Relaxed surfaces of GaGe2Co3 (P6/mmm)

Miller indices refer to the conventional cell with roughly a = 5.0 Å, c = 3.9 Å. A slab's termination, or an adsorbate's site, needn't be the most stable one. Unless it was free, the lattice is the bulk crystal's, which may come from another functional.

A (0001) slab (12 Co, 4 Ga and 8 Ge atoms, net moment 3.4 μB), relaxed in r2SCAN with the first 12 atoms held:
24
Lattice="4.9088 0 0 -2.4544 4.3553 0 0 0 27.5056" pbc="T T F"
Ge 2.454 1.447 5.748
Ge 0 2.908 5.748
Ga 0 0 7.622
Co 2.454 0 7.691
Co -1.227 2.178 7.703
Co 1.227 2.178 7.703
Ge 2.454 1.435 9.613
Ge 0 2.92 9.613
Ga 0 0 11.54
Co 2.454 0 11.54
Co -1.227 2.178 11.54
Co 1.227 2.178 11.54
Ge 2.454 1.436 13.461
Ge 0 2.919 13.461
Ga 0 0 15.412
Co 2.454 0 15.389
Co -1.227 2.178 15.391
Co 1.227 2.178 15.391
Ge 2.454 1.426 17.3
Ge 0 2.93 17.3
Co -1.227 2.178 19.248
Co 1.227 2.178 19.248
Co 2.454 0 19.29
Ga 0 0 19.616

A (0001) slab with H added as an adsorbate (36 Co, 12 Ga, 24 Ge and 1 H atoms, net moment 10.9 μB), relaxed in r2SCAN with the first 36 atoms held:
73
Lattice="-7.3631 4.3553 0 -7.3631 -4.3553 0 0 0 27.5056" pbc="T T F"
Ge -12.272 -1.447 5.748
Ge -7.363 -1.447 5.748
Ge -2.454 -1.447 5.748
Ge -12.272 1.447 5.748
Ge -7.363 1.447 5.748
Ge -2.454 1.447 5.748
Ga -9.818 0 7.622
Ga -4.909 0 7.622
Ga 0 0 7.622
Co -8.59 -2.178 7.703
Co -6.136 -2.178 7.703
Co -3.682 -2.178 7.703
Co -12.272 0 7.691
Co -7.363 0 7.691
Co -2.454 0 7.691
Co -8.59 2.178 7.703
Co -6.136 2.178 7.703
Co -3.682 2.178 7.703
Ge -12.272 -1.435 9.613
Ge -7.363 -1.435 9.613
Ge -2.454 -1.435 9.613
Ge -12.272 1.435 9.613
Ge -7.363 1.435 9.613
Ge -2.454 1.435 9.613
Co -8.59 -2.178 11.54
Co -6.136 -2.178 11.54
Co -3.682 -2.178 11.54
Co -12.272 0 11.54
Ga -9.818 0 11.54
Co -7.363 0 11.54
Ga -4.909 0 11.54
Co -2.454 0 11.54
Ga 0 0 11.54
Co -8.59 2.178 11.54
Co -6.136 2.178 11.54
Co -3.682 2.178 11.54
Ge -12.274 -1.434 13.461
Ge -7.361 -1.434 13.461
Ge -2.454 -1.435 13.461
Ge -12.273 1.438 13.465
Ge -7.362 1.438 13.465
Ge -2.454 1.435 13.465
Ga -7.363 -4.353 15.409
Co -11.046 -2.173 15.385
Co -8.59 -2.173 15.385
Co -6.14 -2.178 15.393
Co -3.681 -2.172 15.394
Co -12.27 0 15.39
Ga -9.818 0.002 15.408
Co -7.365 0 15.39
Ga -4.909 0.003 15.409
Co -2.454 -0.001 15.386
Co -8.591 2.183 15.394
Co -6.132 2.178 15.393
Ge -12.26 -1.432 17.301
Ge -7.375 -1.432 17.301
Ge -2.454 -1.41 17.306
Ge -12.271 1.424 17.295
Ge -7.365 1.424 17.295
Ge -2.454 1.428 17.278
Co -6.138 -2.187 19.236
Co -3.685 -2.173 19.247
Co -8.587 2.182 19.247
Co -6.134 2.168 19.236
Co -8.586 -2.179 19.308
Co -12.264 -0.004 19.282
Co -7.371 -0.004 19.282
Co -2.454 0.003 19.327
Co -3.686 2.176 19.308
Ga -9.818 0.031 19.61
Ga -4.935 -0.02 19.598
Ga -7.336 4.335 19.598
H -2.454 1.438 20.328

A (0001) slab with CH3 added as an adsorbate (1 C, 36 Co, 12 Ga, 24 Ge and 3 H atoms, net moment 11.3 μB), relaxed in r2SCAN with the first 36 atoms held:
76
Lattice="-7.3631 4.3553 0 -7.3631 -4.3553 0 0 0 27.5056" pbc="T T F"
Ga -9.818 0 5.39
Ga -4.909 0 5.39
Ga 0 0 5.39
Co -12.272 0 5.716
Co -7.363 0 5.716
Co -2.454 0 5.716
Co -8.59 -2.178 5.755
Co -6.136 -2.178 5.755
Co -3.682 -2.178 5.755
Co -8.59 2.178 5.755
Co -6.136 2.178 5.755
Co -3.682 2.178 5.755
Ge -12.272 -1.427 7.703
Ge -7.363 -1.427 7.703
Ge -2.454 -1.427 7.703
Ge -12.272 1.427 7.703
Ge -7.363 1.427 7.703
Ge -2.454 1.427 7.703
Co -8.59 -2.178 9.613
Co -6.136 -2.178 9.613
Co -3.682 -2.178 9.613
Co -12.272 0 9.613
Ga -9.818 0 9.613
Co -7.363 0 9.613
Ga -4.909 0 9.613
Co -2.454 0 9.613
Ga 0 0 9.613
Co -8.59 2.178 9.613
Co -6.136 2.178 9.613
Co -3.682 2.178 9.613
Ge -12.272 -1.435 11.54
Ge -7.363 -1.435 11.54
Ge -2.454 -1.435 11.54
Ge -12.272 1.435 11.54
Ge -7.363 1.435 11.54
Ge -2.454 1.435 11.54
Co -6.134 -2.188 13.45
Co -11.047 2.168 13.45
Ga -7.368 -4.35 13.464
Co -8.604 -2.171 13.453
Co -12.272 -0.013 13.475
Ga -9.813 0.006 13.464
Co -7.354 0.008 13.464
Ga -4.909 -0.007 13.466
Co -2.463 0.008 13.464
Co -8.577 2.184 13.453
Co -6.13 2.182 13.472
Co -3.688 2.182 13.472
Ge -7.359 -1.435 15.35
Ge -2.459 -1.435 15.35
Ge -12.272 1.39 15.385
Ge -7.342 1.456 15.407
Ge -2.476 1.456 15.407
Ge -12.272 -1.439 15.456
Co -6.126 -2.153 17.249
Co -3.692 -2.153 17.249
Co -8.522 -2.228 17.257
Co -7.388 -0.023 17.258
Co -2.43 -0.023 17.258
Co -8.659 2.128 17.257
Co -11.012 -2.184 17.384
Co -12.272 0.02 17.398
Ga -9.823 -0.047 17.36
Ga -4.909 0.049 17.358
Co -6.169 2.171 17.384
Ga -7.358 4.309 17.36
Ge -4.909 -2.801 19.217
Ge -7.342 -1.441 19.223
Ge -2.475 -1.441 19.223
Ge -7.476 1.383 19.194
Ge -2.342 1.383 19.194
Ge -4.909 2.898 19.194
C -4.909 2.896 21.155
H -11.381 -0.944 21.512
H -4.909 1.867 21.511
H -5.8 3.411 21.512

A (0001) slab with CH3 added as an adsorbate (1 C, 36 Co, 12 Ga, 24 Ge and 3 H atoms, net moment 10.7 μB), relaxed in r2SCAN with the first 36 atoms held:
76
Lattice="-7.3631 4.3553 0 -7.3631 -4.3553 0 0 0 27.5056" pbc="T T F"
Ge -12.272 -1.447 5.748
Ge -7.363 -1.447 5.748
Ge -2.454 -1.447 5.748
Ge -12.272 1.447 5.748
Ge -7.363 1.447 5.748
Ge -2.454 1.447 5.748
Ga -9.818 0 7.622
Ga -4.909 0 7.622
Ga 0 0 7.622
Co -8.59 -2.178 7.703
Co -6.136 -2.178 7.703
Co -3.682 -2.178 7.703
Co -12.272 0 7.691
Co -7.363 0 7.691
Co -2.454 0 7.691
Co -8.59 2.178 7.703
Co -6.136 2.178 7.703
Co -3.682 2.178 7.703
Ge -12.272 -1.435 9.613
Ge -7.363 -1.435 9.613
Ge -2.454 -1.435 9.613
Ge -12.272 1.435 9.613
Ge -7.363 1.435 9.613
Ge -2.454 1.435 9.613
Co -8.59 -2.178 11.54
Co -6.136 -2.178 11.54
Co -3.682 -2.178 11.54
Co -12.272 0 11.54
Ga -9.818 0 11.54
Co -7.363 0 11.54
Ga -4.909 0 11.54
Co -2.454 0 11.54
Ga 0 0 11.54
Co -8.59 2.178 11.54
Co -6.136 2.178 11.54
Co -3.682 2.178 11.54
Ge -12.272 -1.437 13.467
Ge -7.362 -1.437 13.467
Ge -2.454 -1.438 13.46
Ge -12.269 1.435 13.461
Ge -7.365 1.435 13.461
Ge -2.454 1.432 13.461
Co -8.59 -2.189 15.391
Co -6.125 -2.175 15.392
Ga -14.723 0.001 15.408
Co -12.265 0.003 15.39
Ga -9.817 -0.007 15.405
Co -7.368 0.003 15.39
Ga -4.911 0.001 15.407
Co -2.454 -0.008 15.388
Co -11.04 2.178 15.389
Co -8.593 2.178 15.389
Co -6.145 2.181 15.392
Co -3.68 2.167 15.391
Ge -12.269 -1.426 17.283
Ge -7.364 -1.426 17.283
Ge -2.453 -1.434 17.313
Ge -12.244 1.435 17.302
Ge -7.389 1.435 17.302
Ge -2.453 1.398 17.301
Co -8.578 -2.199 19.238
Co -6.131 -2.167 19.23
Co -6.137 2.188 19.23
Co -3.69 2.157 19.238
Co -12.252 -0.009 19.277
Co -7.38 -0.008 19.276
Co -2.453 0.001 19.343
Co -11.062 2.164 19.331
Co -8.57 2.164 19.331
Ga -14.677 0.025 19.531
Ga -4.955 0.025 19.53
Ga -9.816 -0.069 19.551
C -9.817 2.894 20.99
H -3.337 -1.97 21.409
H -2.454 -0.443 21.412
H -8.934 2.386 21.411
